Relaxed surfaces of Sr7Sn10As12 (P-1)

Miller indices refer to the conventional cell with roughly a = 7.3 Å, b = 8.5 Å, c = 26.1 Å, alpha = 90.0°, beta = 95.0°, gamma = 90.0°. A slab's termination, or an adsorbate's site, needn't be the most stable one. Unless it was free, the lattice is the bulk crystal's, which may come from another functional.

A (001) slab (24 As, 20 Sn and 14 Sr atoms), relaxed in r2SCAN+rVV10 with the first 34 atoms held:
58
Lattice="7.3964 0 0 0.1611 8.6286 0 0 0 38.6404" pbc="T T F"
As 2.664 0.355 12.852
As 6.365 2.459 12.859
As 2.641 4.605 12.944
As 6.679 6.764 13.064
Sn 5.107 0.261 13.571
Sn 4.591 3.734 14.347
Sr 1.364 2.497 14.908
Sr 1.913 6.924 14.951
Sn 6.082 5.687 15.512
Sn 5.405 0.531 16.288
As 3.994 2.657 16.795
As 0.636 4.816 16.915
As 0.451 0.437 17.006
As 4.308 6.962 17
Sr 6.655 2.732 18.79
Sr 2.838 0.527 18.889
Sr 3.004 4.846 18.884
Sr 6.802 6.95 18.915
As 5.37 0.561 20.782
As 1.724 2.709 20.806
As 5.458 4.836 20.837
As 1.842 7.005 20.851
Sn 0.438 0.555 22.131
Sn 4.197 2.69 22.156
Sn 0.534 4.845 22.159
Sn 4.295 7.024 22.159
Sn 2.944 0.584 24.366
Sn 6.684 2.74 24.372
Sn 3.03 4.899 24.367
Sn 6.77 7.056 24.369
As 5.411 0.583 25.707
As 1.753 2.74 25.709
As 5.494 4.898 25.709
As 1.837 7.055 25.709
Sn 6.36 2.384 7.646
Sn 2.742 4.582 7.648
Sn 2.691 0.222 7.69
Sn 6.487 6.739 7.654
As 1.432 2.413 8.99
As 5.217 4.586 9.016
As 5.146 0.228 9.095
As 1.555 6.71 9.061
Sr 3.871 2.47 10.938
Sr 0.28 0.266 10.97
Sr 0.272 4.57 10.967
Sr 4.022 6.687 11.067
Sr 0.488 0.594 27.655
Sr 4.226 2.751 27.654
Sr 0.57 4.908 27.655
Sr 4.308 7.065 27.656
As 2.962 0.605 29.595
As 6.7 2.762 29.594
As 3.043 4.919 29.595
As 6.781 7.076 29.595
Sn 5.428 0.606 30.981
Sn 1.769 2.763 30.981
Sn 5.508 4.92 30.982
Sn 1.85 7.077 30.981

A (102) slab (48 As, 40 Sn and 28 Sr atoms), relaxed in r2SCAN+rVV10 with the first 56 atoms held:
116
Lattice="8.6301 0 0 0.0801 30.5688 0 0 0 25.8775" pbc="T T F"
As 4.82 9.327 11.412
As 0.466 9.368 11.45
Sr 2.681 11.65 11.391
As 4.792 14.018 11.442
Sn 0.488 5.04 11.483
Sn 4.802 5.042 11.478
Sr 6.901 11.715 11.517
As 0.543 13.885 11.477
Sr 2.66 16.339 11.5
As 2.773 29.214 11.649
Sr 0.523 0.943 11.706
Sr 4.838 0.943 11.706
Sn 2.654 7.56 11.682
Sn 6.989 7.553 11.697
Sn 2.768 24.902 11.716
Sn 7.103 24.895 11.731
As 7.088 29.213 11.653
As 2.668 3.242 11.76
As 6.984 3.24 11.764
Sr 7.096 16.116 11.912
As 0.584 18.57 11.936
Sr 2.856 20.739 11.895
Sn 0.639 27.414 11.929
Sn 4.955 27.413 11.935
As 4.965 18.436 11.97
Sr 7.076 20.805 12.021
As 0.661 23.086 11.963
As 4.937 23.128 12.001
Sn 0.495 13.128 13.91
Sn 3.957 14.096 13.856
As 2.719 7.289 14.447
As 7.016 7.306 14.503
Sr 4.855 9.593 14.537
As 2.716 11.862 14.528
Sn 2.713 2.993 14.554
Sn 7.031 2.987 14.556
Sr 0.547 9.542 14.605
As 2.869 16.454 14.733
As 0.684 27.164 14.726
As 5 27.164 14.729
As 0.581 1.193 14.843
As 4.895 1.193 14.84
Sn 0.564 5.513 14.806
Sn 4.903 5.499 14.778
As 7.026 11.903 14.836
Sn 0.701 22.844 14.763
Sn 4.992 22.858 14.791
Sr 2.83 29.463 14.783
Sr 7.145 29.463 14.786
As 7.179 16.495 15.041
Sr 0.718 18.815 14.964
Sr 5.039 18.764 15.032
Sn 2.864 25.37 15.013
Sn 7.182 25.364 15.015
As 2.879 21.051 15.066
As 7.176 21.068 15.122
Sn 3.679 18.5 7.203
As 2.63 16.057 8.107
Sn 0.33 17.066 8.193
As 2.61 11.398 8.287
As 6.907 11.453 8.397
Sr 4.705 13.646 8.399
Sr 0.443 13.605 8.482
As 0.519 0.743 8.621
As 4.834 0.744 8.621
Sr 2.669 2.925 8.641
Sr 6.985 2.924 8.645
Sn 0.441 9.735 8.61
Sn 4.788 9.722 8.572
As 2.676 20.686 8.64
As 4.816 5.22 8.749
As 6.747 16.025 8.683
As 0.5 5.219 8.75
Sn 2.653 6.972 8.751
Sn 6.971 6.973 8.768
As 6.974 20.675 8.848
Sr 0.546 22.915 8.81
Sn 2.761 29.601 8.82
Sn 7.075 29.601 8.822
Sr 4.869 22.867 8.915
As 2.743 25.149 8.982
As 7.043 25.148 8.991
Sn 0.578 26.886 8.98
Sn 4.893 26.892 8.987
Sn 5.478 18.465 9.411
Sn 0.555 19.469 9.505
Sn 5.913 14.249 15.749
Sn 0.775 15.184 15.712
Sn 2.778 3.548 17.481
Sn 7.096 3.546 17.485
As 0.617 5.274 17.516
As 4.938 5.265 17.497
As 5.001 9.766 17.629
Sn 0.594 0.805 17.663
Sn 4.907 0.806 17.66
Sr 2.85 7.645 17.696
Sr 7.136 7.663 17.728
As 0.737 9.721 17.708
Sr 2.887 12.006 17.702
Sn 0.706 23.385 17.703
Sn 5.012 23.396 17.729
As 7.173 25.15 17.738
As 2.852 25.155 17.739
Sn 2.897 20.612 17.915
Sn 7.241 20.604 17.932
Sr 0.684 27.473 17.854
Sr 5 27.471 17.855
As 2.836 29.647 17.862
As 7.149 29.648 17.865
Sr 7.27 11.883 18.002
Sr 3.038 16.547 18.009
As 0.788 18.897 18.06
As 5.061 18.943 18.125
As 5.18 14.249 18.203
As 0.802 14.411 18.167
Sr 7.245 16.622 18.213

A (101) slab (48 As, 40 Sn and 28 Sr atoms), relaxed in r2SCAN+rVV10 with the first 51 atoms held:
116
Lattice="8.6301 0 0 0.2182 27.1776 0 0 0 30.1757" pbc="T T F"
As 7.041 24.299 12.041
Sr 0.385 8.396 12.315
Sr 4.7 8.396 12.315
As 2.578 19.67 12.59
As 2.554 6.145 12.78
As 6.87 6.144 12.784
As 6.888 19.78 12.881
Sn 0.632 23.205 12.93
Sr 4.717 17.462 13.112
Sr 0.409 17.428 13.19
Sn 5.8 22.275 13.201
Sn 0.42 4.455 13.461
Sn 4.737 4.455 13.466
As 2.581 15.198 13.547
As 6.878 15.227 13.598
Sn 2.549 1.96 13.821
Sn 6.885 1.957 13.838
Sn 0.426 13.549 14.299
Sn 4.765 13.529 14.275
As 0.443 0.247 14.474
As 4.719 0.297 14.501
Sn 2.575 11.037 14.624
Sn 6.892 11.032 14.628
Sr 2.856 25.124 14.94
Sr 7.076 25.216 15.047
As 0.443 9.35 15.314
As 4.757 9.349 15.311
As 4.965 22.898 15.534
As 0.584 23.02 15.47
Sr 2.66 20.748 15.551
Sr 2.612 7.097 15.776
Sr 6.927 7.098 15.779
As 4.792 18.475 16.021
Sr 7.096 20.624 16.003
As 0.543 18.353 16.085
As 0.466 4.845 16.241
As 4.782 4.846 16.244
Sr 2.681 16.156 16.507
Sr 6.901 16.249 16.615
Sn 2.646 3.162 16.927
Sn 6.963 3.158 16.931
As 0.466 13.947 17.081
As 4.82 13.898 17.054
Sn 0.483 0.645 17.255
Sn 4.774 0.666 17.28
Sn 2.654 12.238 17.717
Sn 6.989 12.235 17.733
As 2.879 26.146 17.957
As 7.176 26.174 18.008
Sn 0.488 9.739 18.094
Sn 4.802 9.74 18.088
Sn 2.544 13.62 8.185
Sn 6.864 13.62 8.194
As 4.707 11.915 8.548
As 0.392 11.908 8.552
Sr 2.552 9.67 8.95
Sr 6.866 9.671 8.949
As 4.55 21.013 8.97
As 0.353 20.779 9.06
Sr 6.882 22.803 9.272
As 0.396 7.506 9.363
As 4.71 7.507 9.363
Sr 2.537 18.722 9.541
Sr 6.717 18.774 9.718
Sn 2.556 5.88 9.931
Sn 6.869 5.883 9.932
As 4.685 16.493 10.16
As 0.337 16.563 10.207
Sn 0.375 3.257 10.698
Sn 4.707 3.259 10.703
Sn 2.501 15 10.834
Sn 6.855 14.984 10.855
As 6.852 1.534 11.107
As 2.548 1.569 11.1
Sn 0.391 12.308 11.246
Sn 4.713 12.308 11.244
Sn 3.816 21.727 11.298
Sr 0.62 26.551 11.522
Sn 0.367 20.75 11.618
Sr 4.875 26.531 11.616
As 2.707 24.254 11.706
As 2.554 10.642 11.927
As 6.869 10.636 11.927
Sr 0.713 23.874 18.403
Sn 4.134 19.082 18.455
Sr 5.06 23.847 18.495
As 2.645 8.121 18.749
Sn 0.521 18.184 18.675
As 2.892 21.531 18.702
As 6.958 8.124 18.753
As 7.181 21.569 19.085
Sr 0.484 5.944 19.196
Sr 4.8 5.943 19.197
As 2.646 3.641 19.615
As 6.965 3.638 19.613
As 2.759 16.979 19.552
Sr 4.899 14.787 19.95
As 7.094 17.076 19.894
Sn 0.496 1.905 19.988
Sn 4.804 1.924 20.014
Sr 0.539 14.778 20.036
Sn 0.815 20.6 20.016
Sn 6.042 19.546 20.445
As 2.696 12.626 20.46
As 7.003 12.598 20.47
Sn 0.54 10.918 20.842
Sn 4.838 10.916 20.838
Sn 2.898 26.437 20.819
Sn 7.257 26.436 20.841
As 0.789 24.782 21.343
As 5.082 24.859 21.405
Sr 3.049 22.604 21.887
Sr 7.231 22.644 22.076
Sr 2.879 18.524 22.292
As 0.794 20.566 22.568
As 5.199 20.325 22.702

A (102) slab (48 As, 40 Sn and 28 Sr atoms), relaxed in r2SCAN+rVV10 with the first 49 atoms held:
116
Lattice="8.6301 0 0 0.0801 30.5688 0 0 0 27.6588" pbc="T T F"
Sn 2.654 7.56 11.628
Sn 6.989 7.553 11.644
As 2.773 29.214 11.595
As 7.088 29.213 11.599
Sr 0.523 0.943 11.653
Sr 4.838 0.943 11.653
As 2.668 3.242 11.707
As 6.984 3.24 11.711
Sn 2.768 24.902 11.662
Sn 7.103 24.895 11.678
Sr 2.856 20.739 11.842
Sr 7.096 16.116 11.859
As 4.965 18.436 11.917
As 0.584 18.57 11.882
As 0.661 23.086 11.91
As 4.937 23.128 11.948
Sn 0.639 27.414 11.876
Sn 4.955 27.413 11.881
Sr 7.076 20.805 11.968
Sn 3.957 14.096 13.803
Sn 0.495 13.128 13.856
As 2.719 7.289 14.394
As 7.016 7.306 14.45
Sn 2.713 2.993 14.5
Sn 7.031 2.987 14.503
Sr 4.855 9.593 14.483
As 2.716 11.862 14.474
Sr 0.547 9.542 14.551
Sn 4.903 5.499 14.724
As 2.869 16.454 14.679
Sn 0.701 22.844 14.709
Sn 4.992 22.858 14.738
As 0.684 27.164 14.672
As 5 27.164 14.675
Sr 2.83 29.463 14.729
Sr 7.145 29.463 14.733
As 0.581 1.193 14.79
As 4.895 1.193 14.787
Sn 0.564 5.513 14.753
As 7.026 11.903 14.783
Sr 0.718 18.815 14.911
As 7.179 16.495 14.988
Sr 5.039 18.764 14.979
As 2.879 21.051 15.012
Sn 2.864 25.37 14.959
Sn 7.182 25.364 14.962
As 7.176 21.068 15.068
Sn 0.77 15.229 15.606
Sn 5.938 14.261 15.659
As 2.417 15.837 8.13
As 2.615 11.316 8.222
Sn 0.206 16.961 8.161
As 6.853 11.425 8.338
Sr 4.63 13.674 8.311
Sr 0.453 13.465 8.368
Sn 0.42 9.69 8.52
Sn 4.781 9.658 8.477
As 6.396 16.347 8.525
As 0.531 0.727 8.569
As 4.846 0.73 8.569
Sr 2.677 2.895 8.577
Sr 6.995 2.894 8.579
As 0.507 5.192 8.709
As 4.822 5.189 8.712
Sn 2.663 6.934 8.699
Sn 6.973 6.938 8.72
As 2.937 20.513 8.665
As 7.07 20.71 8.781
Sr 0.672 22.859 8.793
Sn 2.775 29.579 8.767
Sn 7.087 29.583 8.77
Sr 4.936 22.88 8.857
As 2.787 25.136 8.921
As 7.115 25.117 8.935
Sn 0.62 26.872 8.922
Sn 4.957 26.865 8.928
Sn 5.221 18.788 9.338
Sn 0.655 19.378 9.41
As 4.825 9.249 11.337
Sr 2.694 11.626 11.313
Sr 2.67 16.335 11.32
Sn 0.507 4.993 11.438
Sn 4.827 4.99 11.438
As 0.478 9.294 11.381
Sr 6.904 11.692 11.44
As 0.551 13.861 11.409
As 4.8 13.996 11.384
Sn 7.086 3.493 17.441
Sr 2.799 7.386 17.397
Sn 2.772 3.522 17.454
As 4.967 5.241 17.45
As 0.571 5.251 17.469
Sr 2.904 12.326 17.473
Sn 0.594 0.79 17.626
Sn 4.906 0.791 17.623
Sn 0.709 23.383 17.649
Sr 7.106 7.655 17.74
Sn 5.014 23.395 17.679
As 2.854 25.15 17.685
As 7.175 25.145 17.684
Sr 0.685 27.461 17.793
Sr 5.002 27.459 17.794
As 2.836 29.638 17.813
As 7.149 29.639 17.815
As 4.835 9.742 17.894
Sn 2.894 20.63 17.864
Sn 7.24 20.61 17.882
As 0.856 9.704 17.976
Sr 7.284 11.947 18.03
Sr 3.02 16.591 17.97
As 0.792 18.892 17.992
As 5.217 14.277 18.124
As 0.764 14.44 18.072
As 5.057 18.941 18.057
Sr 7.242 16.672 18.163
Sn 2.881 9.802 19.72

A (-114) slab (72 As, 60 Sn and 42 Sr atoms), relaxed in r2SCAN+rVV10 with the first 63 atoms held:
174
Lattice="11.4703 0 0 -4.5596 32.6051 0 0 0 28.4865" pbc="T T F"
As 8.346 6.356 11.859
Sn -1.453 19.448 12.043
As 9.202 12.757 12.058
Sn 0.219 22.358 12.101
As 1.168 29.195 12.101
Sr -0.632 15.431 12.288
Sr 3.021 31.839 12.384
Sn 0.2 1.075 12.543
As 9.188 1.945 12.489
Sn 9.982 8.546 12.48
Sn 0.197 11.421 12.536
As 1.004 18.107 12.518
As 1.839 24.573 12.708
Sr 10.822 4.616 12.763
As 0.998 7.251 12.954
Sr 3.532 27.227 12.993
As 1.819 13.627 13.145
Sn 2.627 20.312 13.127
Sn 4.282 23.188 13.181
As 5.172 29.782 13.172
Sr 3.455 16.303 13.374
As 1.739 2.823 13.576
Sn 2.629 9.417 13.567
Sn 4.284 12.293 13.621
As 5.091 18.978 13.604
Sr 3.379 5.378 13.755
As 5.912 25.354 13.794
As 5.072 8.032 14.04
Sr -3.911 27.989 13.986
As 5.907 14.498 14.231
Sn 6.714 21.184 14.212
Sn 6.711 31.53 14.206
Sn -3.071 24.059 14.269
As -2.277 30.661 14.259
Sr 3.889 0.766 14.364
Sr 7.542 17.174 14.46
As 5.743 3.41 14.647
Sn 6.692 10.247 14.647
Sn 8.364 13.157 14.706
As -2.291 19.848 14.691
Sr 7.552 6.187 14.923
As -1.436 26.25 14.89
Sn 9.398 2.142 15.117
As 9.16 8.93 15.122
Sr 0.174 28.932 15.114
As -1.481 15.364 15.316
Sn -0.667 22.051 15.302
As 1.757 31.57 15.258
Sn 1.01 24.929 15.35
Sr 0.157 18.042 15.545
Sn -0.696 11.154 15.74
As 10.027 4.513 15.833
Sn 0.98 14.033 15.789
As 1.795 20.719 15.775
Sn 6.946 1.336 15.974
Sr 0.14 7.152 15.976
As 2.624 27.153 15.969
As 1.749 9.834 16.201
Sr 4.232 29.896 16.168
As 10.601 0.069 16.444
As 2.605 16.235 16.4
Sn 3.42 22.926 16.385
Sn 5.092 25.837 16.444
Sn 2.363 30.249 7.665
As 4.243 9.387 7.753
Sr 5.996 11.852 8.045
As -0.152 31.298 7.991
Sn 5.062 15.272 8.075
Sn 5.499 5.261 8.231
As 7.572 14.669 8.221
As 8.442 21.178 8.379
Sr -1.332 28.572 8.387
Sr 6.123 1.119 8.508
Sn 6.37 8.195 8.649
As 7.67 3.784 8.692
Sr -1.222 23.625 8.732
Sn -2.168 16.801 8.838
As 0.359 26.186 8.819
As 8.366 10.135 8.881
Sr -1.473 12.859 9.036
Sn 9.354 5.835 9.229
Sn -0.872 19.915 9.157
As 3.791 31.883 9.162
As 0.16 15.457 9.309
Sr 9.995 1.842 9.422
As 1.07 21.873 9.537
Sn -0.752 8.94 9.613
Sr 2.753 24.535 9.645
Sn 2.033 28.129 9.649
As 0.226 4.503 9.756
Sn 1.688 17.665 9.81
As 0.94 11.052 9.897
As 4.362 27.074 9.972
Sr 2.563 13.704 10.093
Sr 5.802 29.82 10.126
Sn 1.758 6.695 10.256
Sn 3.419 9.676 10.275
Sn 3.416 20.696 10.27
As -3.666 32.552 10.296
As 4.309 16.42 10.364
Sr 2.623 2.666 10.6
As 5.14 22.765 10.588
Sn 0.058 31.232 10.619
As 4.308 5.453 10.756
Sr 6.685 25.473 10.815
As -3.114 28.125 10.825
Sn 7.661 21.484 10.912
As 5.057 11.929 11.008
Sn 5.98 18.627 10.974
Sr 6.768 14.596 11.233
As 5.134 1.019 11.45
Sn 5.881 7.587 11.505
Sn 7.521 10.628 11.481
As 8.421 17.279 11.467
Sr 6.744 3.664 11.646
As -2.252 23.725 11.641
Sn -2.426 30.535 11.593
Sr -0.589 26.462 11.795
Sr 4.247 18.887 16.643
Sr 0.995 2.739 16.789
Sn 3.419 11.967 16.777
Sn 5.096 14.984 16.765
As 5.907 21.545 16.84
Sn 5.024 4.555 16.911
As 6.711 28.017 17.012
As 2.558 5.469 17.117
Sr 4.19 8.103 17.22
As 5.907 10.73 17.265
Sr -3.085 30.771 17.279
As 6.686 17.102 17.504
Sn -2.341 26.659 17.541
Sn 7.491 23.752 17.596
Sr 8.417 19.769 17.689
As 3.194 0.704 17.807
As 6.571 6.374 17.822
As -1.445 22.409 17.922
Sn 7.551 12.913 17.978
Sn 9.218 15.808 17.993
Sr 8.265 8.823 18.106
Sn 0.264 24.501 18.221
As -0.687 28.866 18.156
Sr 1.127 31.53 18.303
As -1.467 11.493 18.372
As -0.7 17.993 18.515
As 7.239 1.605 18.579
Sr 8.728 4.443 18.677
Sn 0.222 13.592 18.659
Sn 1.979 27.649 18.705
Sn 4.815 2.52 18.77
Sr 0.952 20.573 18.807
As -0.96 7.082 19.005
As 2.59 23.28 18.973
Sn 1.691 16.721 19.052
As 3.549 29.833 19.194
Sr 0.924 9.573 19.331
Sn 4.541 25.282 19.34
As 2.589 12.438 19.369
Sr 5.118 32.555 19.43
Sn 4.556 14.404 19.622
As 3.363 18.829 19.599
Sn 5.869 28.513 19.668
As -0.38 2.769 19.755
Sn 0.487 5.17 19.836
Sr 4.917 21.542 19.784
Sn 3.239 5.759 19.865
Sn 5.519 17.306 20.04
As 6.682 24.003 20.12
As 3.531 8.229 20.305
Sr 4.972 10.789 20.277
Sn -1.436 30.34 20.315
As -3.972 30.76 20.29
As 6.729 13.278 20.496
Sr 2.086 1.245 20.627
As 4.247 3.627 21.023

A (012) slab (48 As, 40 Sn and 28 Sr atoms), relaxed in r2SCAN+rVV10 with the first 49 atoms held:
116
Lattice="7.3964 0 0 2.4627 30.5262 0 0 0 29.8201" pbc="T T F"
Sn 6.452 20.875 12.036
Sr 5.252 24.795 12.012
Sn 4.052 28.715 11.989
As 7.678 16.77 12.241
Sn 2.836 1.196 12.521
Sr 1.707 5.064 12.484
As 1.431 12.398 12.588
As 6.517 27.601 12.727
Sn 7.868 8.474 12.875
As 7.725 23.179 13.097
As 2.914 7.823 13.194
Sr 2.735 15.137 13.311
Sn 1.542 19.055 13.302
As 4.144 3.479 13.599
Sr 3.826 10.71 13.752
Sn 2.795 22.06 13.837
Sr 8.989 25.987 13.81
Sn 7.794 29.912 13.786
As 4.015 17.919 14.031
Sn 6.597 2.4 14.337
Sr 5.301 6.303 14.308
As 5.103 13.512 14.424
Sn 7.054 11.861 14.473
As 2.861 28.793 14.526
As 6.457 9.225 14.927
As 4.063 24.372 14.893
Sr 6.481 16.226 15.125
Sn 5.301 20.214 15.095
As 0.436 4.744 15.382
Sn 1.675 0.576 15.585
Sn 6.527 23.254 15.632
Sr 5.332 27.178 15.609
As 7.766 19.085 15.836
Sn 2.901 3.616 16.122
Sr 1.721 7.604 16.092
As 1.745 14.604 16.291
As 6.602 29.984 16.325
Sn 1.148 11.968 16.745
As 7.803 25.563 16.692
As 3.098 10.318 16.793
Sr 2.901 17.526 16.91
Sn 9.002 21.429 16.88
As 4.187 5.91 17.186
Sn 5.406 1.769 17.381
Sn 2.871 24.444 17.432
Sr 9.072 28.368 17.408
Sr 4.376 13.119 17.466
As 4.058 20.35 17.618
Sn 6.66 4.775 17.916
As 3.925 19.765 7.782
Sr 6.644 11.66 7.973
Sn 5.428 15.679 8.093
As 0.27 0.018 8.242
Sr 5.338 22.387 8.527
Sn 4.263 26.546 8.571
As 7.711 14.418 8.704
As 1.523 9.837 8.881
Sn 6.024 18.694 8.852
Sr 1.678 2.642 8.98
Sn 0.59 6.888 9
As 6.504 25.253 9.207
Sn 4.893 29.546 9.265
As 2.769 5.471 9.511
As 7.691 20.797 9.562
Sn 1.475 16.732 9.688
Sr 2.732 12.777 9.773
As 4.068 1.115 10.043
Sn 2.782 19.725 10.203
Sn 7.71 27.544 10.179
Sr 3.975 8.193 10.286
Sr 8.886 23.666 10.287
As 3.965 15.632 10.465
As 5.17 11.125 10.566
Sn 6.554 0.027 10.677
Sr 5.214 3.985 10.732
Sn 7.654 10.511 11.047
As 2.841 26.471 10.958
As 3.978 22.019 11.302
As 6.582 6.689 11.42
Sr 6.353 13.974 11.508
Sn 5.21 17.813 11.608
As 0.34 2.323 11.789
Sr 5.502 8.685 17.945
As 5.333 16.012 18.042
As 0.49 0.626 18.116
Sn 7.79 15.363 18.428
As 4.087 26.695 18.452
As 6.833 11.495 18.775
Sr 6.515 18.826 18.839
Sn 5.359 22.642 18.764
As 7.898 7.01 18.955
Sr 5.431 29.502 19.134
Sn 1.688 2.912 19.249
Sn 6.614 25.64 19.245
As 7.883 21.564 19.405
Sr 1.956 9.818 19.632
Sn 3.035 5.97 19.743
As 4.174 1.824 19.866
As 1.635 17.239 19.906
Sn 2.047 23.672 20.141
As 7.81 27.922 20.202
Sn 8.079 13.313 20.28
As 3.117 12.598 20.446
Sn 5.827 3.893 20.643
Sr 2.981 20.063 20.616
As 4.326 8.262 20.768
Sn 2.66 26.633 20.842
Sr 6.527 0.228 20.897
Sr 4.045 15.496 20.918
As 4.236 22.763 21.176
Sn 6.522 6.881 21.358
Sr 5.373 11.151 21.522
As 0.556 2.827 21.67
Sn 7.212 16.681 21.764
As 5.316 18.245 21.802
As 6.72 14.166 22.338

A (101) slab (48 As, 40 Sn and 28 Sr atoms), relaxed in r2SCAN+rVV10 with the first 45 atoms held:
116
Lattice="8.6301 0 0 0.2182 27.1776 0 0 0 29.221" pbc="T T F"
As 2.392 13.244 11.97
As 6.708 13.243 11.974
As 6.903 26.896 12.164
Sr 0.247 10.992 12.438
Sr 4.562 10.992 12.438
As 2.439 22.266 12.713
As 2.416 8.742 12.903
As 6.732 8.741 12.907
As 6.75 22.377 13.004
Sn 0.494 25.802 13.053
Sr 4.579 20.058 13.236
Sr 0.271 20.024 13.313
Sn 5.662 24.871 13.324
Sn 0.282 7.052 13.584
Sn 4.599 7.052 13.589
As 2.443 17.794 13.67
As 6.74 17.823 13.721
Sn 2.411 4.556 13.944
Sn 6.747 4.553 13.961
Sn 0.288 16.146 14.422
Sn 4.627 16.125 14.398
As 0.304 2.844 14.597
As 4.581 2.893 14.624
Sn 2.437 13.634 14.747
Sn 6.754 13.629 14.751
Sr 2.5 0.543 15.063
Sr 6.719 0.635 15.17
As 0.304 11.946 15.437
As 4.619 11.945 15.434
As 0.446 25.616 15.593
Sr 2.522 23.345 15.674
As 4.827 25.494 15.657
Sr 2.474 9.693 15.899
Sr 6.789 9.694 15.902
As 4.654 21.071 16.144
Sr 6.958 23.221 16.126
As 0.405 20.949 16.208
As 0.328 7.442 16.364
As 4.644 7.442 16.367
Sr 2.543 18.753 16.631
Sr 6.763 18.845 16.738
Sn 2.508 5.759 17.05
Sn 6.825 5.754 17.054
As 0.328 16.544 17.204
As 4.682 16.495 17.177
As 4.438 5.409 7.771
Sr 6.435 3.132 8.09
Sr 2.365 3.16 8.117
Sn 2.395 16.212 8.303
Sn 6.711 16.211 8.314
As 0.045 1.184 8.403
As 4.384 1.008 8.601
As 0.242 14.489 8.648
As 4.556 14.493 8.646
Sr 2.332 26.091 8.759
Sr 2.396 12.233 9.018
Sr 6.72 12.235 9.021
As 4.432 23.749 9.112
Sr 6.733 26.033 9.054
As 8.815 23.603 9.192
As 0.243 10.031 9.49
As 4.56 10.068 9.494
Sr 2.367 21.421 9.646
Sr 6.573 21.553 9.835
Sn 2.435 8.435 10.114
Sn 6.684 8.432 10.114
As 4.553 19.167 10.249
Sn 4.515 5.823 10.277
As 0.188 19.222 10.299
Sn 0.211 5.803 10.854
Sn 2.368 17.66 10.935
Sn 6.709 17.636 10.958
As 2.363 4.167 11.253
As 6.7 4.172 11.252
Sn 0.232 14.916 11.344
Sn 4.552 14.913 11.341
Sr 0.212 1.843 11.37
Sr 4.511 1.859 11.51
Sn 3.711 24.277 11.509
Sn 0.212 23.39 11.762
As 2.602 26.772 11.9
Sn 0.338 3.024 17.281
Sn 4.621 3.141 17.358
Sn 6.844 14.848 17.791
Sn 2.5 14.868 17.801
As 2.512 1.497 18.105
As 6.795 1.549 18.185
Sn 0.321 12.178 18.17
Sn 4.634 12.182 18.165
Sn 4.007 21.636 18.593
Sr 4.935 26.108 18.645
Sr 0.561 26.294 18.589
Sn 0.416 20.906 18.829
As 2.701 23.987 18.77
As 2.489 10.607 18.876
As 6.799 10.609 18.879
Sr 0.331 8.474 19.327
Sr 4.648 8.464 19.31
As 7.134 24.03 19.295
As 2.607 19.606 19.64
As 2.493 6.159 19.767
As 6.817 6.153 19.765
As 6.954 19.642 19.85
Sn 0.346 4.471 19.885
Sn 4.655 4.409 20.093
Sr 4.745 17.458 20.12
Sr 0.429 17.448 20.191
As 2.556 15.199 20.52
As 6.863 15.188 20.509
Sn 0.802 23.228 20.508
Sn 5.922 22.056 20.692
Sn 2.076 2.01 20.82
Sn 7.295 2.018 20.894
Sn 0.39 13.495 20.881
Sn 4.705 13.49 20.876
As 0.387 0.187 21.527
